Relaxed structures: Fm-3m Ni(100) on Pnnm CrB4(101)

5 cells of Ni(100) on 1 of CrB4(101), with [031] along [010]; the film is strained by +0.3% and −0.6% in the plane and +0.2% along its normal. The learned potential PET-MAD placed the film on the substrate, for up to three pairs of terminations. DFT then relaxed up to 6 Å on each side of the interface, with the rest of the substrate held and the rest of the film rigid, and the same atoms of each slab alone.

The interface (B40Cr10Ni35), relaxed in r2SCAN+rVV10:
85
Lattice="5.4516 0 0 0 5.4993 0 0 0 35.84" pbc="T T F"
B 4.511 2.125 6.603
B 3.671 4.875 6.605
B 0.681 2.382 6.77
B 2.052 5.134 6.771
Cr 0 0.33 7.082
Cr 2.732 3.079 7.08
B 3.453 0.982 7.285
B 4.728 3.733 7.284
B 1.755 1.247 7.45
B 0.976 3.998 7.451
B 4.465 0.709 8.852
B 3.715 3.457 8.851
B 0.707 1 9.021
B 2.022 3.751 9.023
Cr 2.728 1.657 9.436
Cr 5.451 4.406 9.437
B 4.739 2.298 9.817
B 3.438 5.049 9.816
B 0.983 2.567 9.966
B 1.743 5.315 9.966
B 3.708 2.036 11.287
B 4.47 4.786 11.287
B 2.009 2.287 11.438
B 0.717 5.036 11.438
Cr 2.726 0.194 11.835
Cr 0 2.944 11.835
B 4.734 0.851 12.233
B 3.443 3.601 12.233
B 0.982 1.102 12.384
B 1.744 3.852 12.384
B 3.718 0.543 13.716
B 4.469 3.297 13.714
B 2.016 0.805 13.881
B 0.715 3.561 13.879
Cr 0.006 1.455 14.261
Cr 2.728 4.2 14.257
B 3.435 2.106 14.632
B 4.754 4.859 14.654
B 1.732 2.39 14.828
B 1.003 5.134 14.847
B 4.479 1.828 16.144
B 3.731 4.56 16.144
B 0.722 2.11 16.366
B 2.025 4.842 16.354
Cr 5.444 0.008 16.702
Cr 2.756 2.744 16.651
B 3.403 0.612 16.9
B 4.803 3.362 16.97
B 1.794 0.955 17.301
B 0.994 3.705 17.424
Ni 0.475 1.918 18.654
Ni 3.67 0.879 18.828
Ni 4.758 4.117 18.82
Ni 1.495 5.187 18.835
Ni 2.587 3.065 18.968
Ni 5.314 0.303 20.549
Ni 2.046 1.369 20.583
Ni 4.259 2.485 20.575
Ni 0.941 3.565 20.6
Ni 3.148 4.698 20.587
Ni 3.693 0.826 22.303
Ni 0.415 1.924 22.311
Ni 2.602 3.025 22.299
Ni 4.784 4.135 22.307
Ni 1.503 5.228 22.301
Ni 5.325 0.278 24.038
Ni 2.054 1.378 24.038
Ni 4.235 2.478 24.038
Ni 0.964 3.578 24.038
Ni 3.145 4.677 24.038
Ni 3.69 0.828 25.776
Ni 0.419 1.928 25.776
Ni 2.599 3.027 25.776
Ni 4.78 4.127 25.776
Ni 1.509 5.227 25.776
Ni 5.325 0.278 27.514
Ni 2.054 1.378 27.514
Ni 4.235 2.478 27.514
Ni 0.964 3.578 27.514
Ni 3.145 4.677 27.514
Ni 3.69 0.828 29.252
Ni 0.419 1.928 29.252
Ni 2.599 3.027 29.252
Ni 4.78 4.127 29.252
Ni 1.509 5.227 29.252

The strained slab of Fm-3m Ni(100) alone (Ni35), relaxed in r2SCAN+rVV10:
35
Lattice="5.4516 0 0 0 5.4993 0 0 0 24" pbc="T T F"
Ni 3.723 0.738 6.83
Ni 0.452 1.838 6.83
Ni 2.632 2.938 6.83
Ni 4.813 4.038 6.83
Ni 1.542 5.138 6.83
Ni 5.358 0.188 8.507
Ni 2.087 1.288 8.507
Ni 4.268 2.388 8.507
Ni 0.997 3.488 8.507
Ni 3.177 4.588 8.507
Ni 3.723 0.738 10.26
Ni 0.452 1.838 10.26
Ni 2.632 2.938 10.26
Ni 4.813 4.038 10.26
Ni 1.542 5.138 10.26
Ni 5.358 0.188 12
Ni 2.087 1.288 12
Ni 4.268 2.388 12
Ni 0.997 3.488 12
Ni 3.177 4.588 12
Ni 3.723 0.738 13.738
Ni 0.452 1.838 13.738
Ni 2.632 2.938 13.738
Ni 4.813 4.038 13.738
Ni 1.542 5.138 13.738
Ni 5.358 0.188 15.476
Ni 2.087 1.288 15.476
Ni 4.268 2.388 15.476
Ni 0.997 3.488 15.476
Ni 3.177 4.588 15.476
Ni 3.723 0.738 17.213
Ni 0.452 1.838 17.213
Ni 2.632 2.938 17.213
Ni 4.813 4.038 17.213
Ni 1.542 5.138 17.213
